Relaxed structures: CuZn(110) on W2C(101) (ζ-Fe2N structure)

The metal film is strained to fit the substrate, and the learned potential PET-MAD placed it. DFT then relaxed the substrate's upper half and the film's two nearest planes, with the rest of the film rigid.

The interface (24 C, 28 Cu, 48 W and 28 Zn atoms), relaxed in r2SCAN+rVV10:
128
Lattice="-7.0126 6.0644 0 -7.0126 -6.0644 0 0 0 28.4291" pbc="T T F"
C -4.879 -2.286 5.5
C -4.879 3.778 5.5
C -8.389 -3.821 5.686
W -6.372 -3.797 5.741
C -8.369 -0.767 5.712
C -1.356 -0.767 5.712
C -8.389 2.243 5.686
W -6.372 2.267 5.741
W -6.339 -0.765 5.763
W -6.339 5.299 5.763
W -10.357 -0.906 6.175
W -3.344 -0.906 6.175
W -10.374 2.391 6.168
W -3.362 2.391 6.168
W -8.213 -2.298 7.194
W -8.21 0.742 7.227
W -1.197 0.743 7.227
W -8.213 3.766 7.194
C -10.305 0.749 7.456
C -3.292 0.749 7.456
W -12.389 0.762 7.699
W -5.376 0.762 7.699
W -5.358 -2.315 7.8
W -5.358 3.75 7.8
W -10.125 -0.756 8.939
W -3.112 -0.756 8.939
W -10.127 2.262 8.934
W -3.115 2.262 8.934
C -8.67 -2.296 9.223
C -12.188 -0.734 9.216
C -5.175 -0.734 9.216
C -8.67 3.768 9.223
W -7.198 -3.777 9.523
W -7.24 -0.745 9.477
W -7.198 2.287 9.523
W -7.24 5.319 9.477
W -5.037 -2.298 10.658
W -12.002 0.733 10.736
W -4.986 0.729 10.732
W -5.032 3.766 10.661
C -7.094 0.745 10.926
C -7.085 -5.324 10.951
C -10.6 2.294 11.05
C -3.583 2.28 11.041
W -2.159 0.737 11.247
W -9.186 0.764 11.24
W -9.152 -2.27 11.265
W -9.143 3.797 11.277
W -7.011 -3.75 12.372
W -6.963 -0.72 12.406
W -6.984 2.284 12.361
W -6.934 5.363 12.487
C -5.532 -2.264 12.675
C -9.04 -0.72 12.704
C -5.519 3.792 12.684
C -1.988 -0.719 12.766
W -4.084 -0.696 12.947
W -11.126 -0.691 12.978
W -11.05 2.36 13.125
W -4.009 2.35 13.098
W -8.852 -2.355 14.036
W -8.819 3.643 14.015
W -8.921 0.777 14.138
W -1.87 0.824 14.19
W -5.896 0.7 14.526
W -12.945 0.818 14.53
C -7.438 -3.789 14.616
W -6.171 -2.156 14.606
C -10.912 0.737 14.623
C -3.863 0.724 14.567
C -7.419 2.165 14.555
W -6.093 3.693 14.653
Cu -3.753 -2.003 15.634
Zn -10.493 -1.411 15.928
Cu -8.009 -0.739 16.206
Cu -8.897 -3.369 16.524
Cu -3.034 0.305 16.517
Zn -9.639 1.956 16.515
Zn -4.584 2.272 16.511
Cu -7.115 1.811 16.634
Zn -8.366 4.268 16.573
Zn -7.4 -5.52 16.731
Zn -5.519 -0.561 16.805
Cu -11.67 0.634 16.782
Zn -5.66 -3.217 16.881
Cu -5.839 4.553 16.934
Cu -9.589 -0.039 18.256
Cu -10.542 -2.596 18.515
Zn -8.051 -2.127 18.571
Zn -3.072 -1.319 18.563
Zn -7.126 0.374 18.673
Cu -4.506 0.813 18.684
Zn -2.057 1.318 18.663
Cu -8.526 2.587 18.692
Cu -6.561 -4.385 18.792
Zn -11.028 2.131 18.75
Zn -6.058 2.927 18.75
Cu -7.524 5.135 18.782
Cu -5.534 -1.787 18.885
Zn -11.999 -0.469 18.895
Zn -7.474 -5.502 20.787
Cu -8.977 -3.336 20.787
Zn -6.472 -2.903 20.787
Cu -3.968 -2.47 20.787
Zn -10.479 -1.171 20.787
Cu -7.975 -0.737 20.787
Zn -5.47 -0.304 20.787
Cu -2.966 0.129 20.787
Cu -11.982 0.995 20.787
Zn -9.477 1.428 20.787
Cu -6.973 1.862 20.787
Zn -4.469 2.295 20.787
Zn -8.476 4.027 20.787
Cu -5.971 4.461 20.787
Cu -6.973 -4.203 22.842
Zn -4.468 -3.77 22.842
Cu -10.98 -2.47 22.842
Zn -8.476 -2.037 22.842
Cu -5.971 -1.604 22.842
Zn -3.467 -1.171 22.842
Cu -0.962 -0.737 22.842
Zn -12.483 -0.304 22.842
Cu -9.978 0.129 22.842
Zn -7.474 0.562 22.842
Cu -4.969 0.995 22.842
Zn -2.465 1.428 22.842
Cu -8.977 2.728 22.842
Zn -6.472 3.161 22.842

The strained film alone (28 Cu and 28 Zn atoms), relaxed in r2SCAN+rVV10:
56
Lattice="-7.0126 6.0644 0 -7.0126 -6.0644 0 0 0 28.4291" pbc="T T F"
Zn -7.36 -5.545 16.57
Zn -6.36 -2.954 16.573
Zn -10.372 -1.219 16.562
Zn -5.378 -0.356 16.574
Zn -9.384 1.391 16.573
Zn -4.365 2.253 16.575
Zn -8.373 3.999 16.567
Cu -8.873 -3.383 16.69
Cu -3.874 -2.514 16.684
Cu -7.878 -0.779 16.669
Cu -2.869 0.087 16.691
Cu -11.878 0.94 16.689
Cu -6.879 1.838 16.694
Cu -5.869 4.42 16.694
Cu -6.467 -4.393 18.716
Cu -10.467 -2.663 18.72
Zn -7.984 -2.216 18.712
Cu -5.462 -1.804 18.714
Zn -2.979 -1.355 18.719
Zn -11.995 -0.488 18.722
Cu -9.466 -0.06 18.724
Zn -6.982 0.384 18.723
Cu -4.463 0.796 18.713
Zn -1.977 1.243 18.719
Zn -10.993 2.107 18.721
Cu -8.471 2.532 18.714
Zn -5.984 2.977 18.724
Cu -7.467 5.132 18.716
Zn -7.474 -5.502 20.787
Cu -8.977 -3.336 20.787
Zn -6.472 -2.903 20.787
Cu -3.968 -2.47 20.787
Zn -10.479 -1.171 20.787
Cu -7.975 -0.737 20.787
Zn -5.47 -0.304 20.787
Cu -2.966 0.129 20.787
Cu -11.982 0.995 20.787
Zn -9.477 1.428 20.787
Cu -6.973 1.862 20.787
Zn -4.469 2.295 20.787
Zn -8.476 4.027 20.787
Cu -5.971 4.461 20.787
Cu -6.973 -4.203 22.842
Zn -4.468 -3.77 22.842
Cu -10.98 -2.47 22.842
Zn -8.476 -2.037 22.842
Cu -5.971 -1.604 22.842
Zn -3.467 -1.171 22.842
Cu -0.962 -0.737 22.842
Zn -12.483 -0.304 22.842
Cu -9.978 0.129 22.842
Zn -7.474 0.562 22.842
Cu -4.969 0.995 22.842
Zn -2.465 1.428 22.842
Cu -8.977 2.728 22.842
Zn -6.472 3.161 22.842

The substrate's slab alone (24 C and 48 W atoms), relaxed in r2SCAN+rVV10:
72
Lattice="-7.0126 6.0644 0 -7.0126 -6.0644 0 0 0 28.4291" pbc="T T F"
C -4.879 -2.286 5.5
C -4.879 3.778 5.5
C -8.389 -3.821 5.686
W -6.372 -3.797 5.741
C -8.369 -0.767 5.712
C -1.356 -0.767 5.712
C -8.389 2.243 5.686
W -6.372 2.267 5.741
W -6.339 -0.765 5.763
W -6.339 5.299 5.763
W -10.357 -0.906 6.175
W -3.344 -0.906 6.175
W -10.374 2.391 6.168
W -3.362 2.391 6.168
W -8.213 -2.298 7.194
W -8.21 0.742 7.227
W -1.197 0.743 7.227
W -8.213 3.766 7.194
C -10.305 0.749 7.456
C -3.292 0.749 7.456
W -12.389 0.762 7.699
W -5.376 0.762 7.699
W -5.358 -2.315 7.8
W -5.358 3.75 7.8
W -10.125 -0.756 8.939
W -3.112 -0.756 8.939
W -10.127 2.262 8.934
W -3.115 2.262 8.934
C -8.67 -2.296 9.223
C -12.188 -0.734 9.216
C -5.175 -0.734 9.216
C -8.67 3.768 9.223
W -7.198 -3.777 9.523
W -7.24 -0.745 9.477
W -7.198 2.287 9.523
W -7.24 5.319 9.477
W -5.049 -2.303 10.667
W -12.001 0.723 10.724
W -4.988 0.723 10.724
W -5.049 3.761 10.667
C -7.088 -5.313 10.94
C -7.088 0.751 10.94
C -10.609 2.278 11.041
C -3.597 2.278 11.041
W -9.171 0.751 11.243
W -2.159 0.751 11.243
W -9.182 -2.264 11.262
W -9.182 3.801 11.262
W -7.01 -3.796 12.44
W -7.01 2.268 12.44
W -6.942 -0.696 12.473
W -6.942 5.369 12.473
C -5.54 -2.271 12.693
C -9.016 -0.727 12.739
C -2.004 -0.727 12.739
C -5.54 3.793 12.693
W -11.087 -0.723 12.958
W -4.074 -0.723 12.958
W -11.055 2.35 13.102
W -4.043 2.35 13.102
W -8.781 -2.454 13.936
W -8.781 3.611 13.936
W -8.956 0.863 14.107
W -1.944 0.863 14.107
W -12.971 0.701 14.482
C -10.94 0.706 14.532
W -5.958 0.701 14.482
C -3.927 0.706 14.532
W -6.189 -2.277 14.583
W -6.189 3.788 14.583
C -7.452 -3.9 14.833
C -7.452 2.165 14.833

The strained film alone (28 Cu and 28 Zn atoms), relaxed in r2SCAN+rVV10:
56
Lattice="-7.0126 6.0644 0 -7.0126 -6.0644 0 0 0 28.4291" pbc="T T F"
Zn -7.058 -2.948 16.95
Zn -11.065 -1.215 16.95
Zn -6.056 -0.349 16.95
Zn -1.047 0.518 16.95
Zn -10.063 1.384 16.95
Zn -5.054 2.25 16.95
Zn -9.062 3.983 16.95
Cu -9.563 -3.381 17.089
Cu -4.554 -2.515 17.089
Cu -8.561 -0.782 17.089
Cu -3.552 0.084 17.089
Cu -12.568 0.951 17.089
Cu -7.559 1.817 17.089
Cu -6.557 4.416 17.089
Cu -7.557 -4.248 19.113
Zn -5.052 -3.815 19.14
Zn -9.059 -2.082 19.14
Cu -6.555 -1.649 19.113
Zn -4.05 -1.216 19.14
Cu -1.546 -0.783 19.113
Zn -13.067 -0.35 19.14
Cu -10.562 0.084 19.113
Zn -8.058 0.517 19.14
Cu -5.553 0.95 19.113
Zn -3.049 1.383 19.14
Cu -9.56 2.683 19.113
Zn -7.056 3.116 19.14
Cu -4.551 3.549 19.113
Cu -9.559 -3.382 21.211
Zn -7.054 -2.949 21.211
Cu -4.55 -2.515 21.211
Zn -11.062 -1.216 21.211
Cu -8.557 -0.783 21.211
Zn -6.052 -0.35 21.211
Cu -3.548 0.084 21.211
Zn -1.043 0.517 21.211
Cu -12.564 0.95 21.211
Zn -10.06 1.383 21.211
Cu -7.555 1.816 21.211
Zn -5.051 2.25 21.211
Zn -9.058 3.982 21.211
Cu -6.553 4.415 21.211
Cu -7.555 -4.248 23.266
Zn -5.051 -3.815 23.266
Zn -9.058 -2.082 23.266
Cu -6.553 -1.649 23.266
Zn -4.049 -1.216 23.266
Cu -1.544 -0.783 23.266
Zn -13.065 -0.35 23.266
Cu -10.561 0.084 23.266
Zn -8.056 0.517 23.266
Cu -5.552 0.95 23.266
Zn -3.047 1.383 23.266
Cu -9.559 2.683 23.266
Zn -7.054 3.116 23.266
Cu -4.55 3.549 23.266
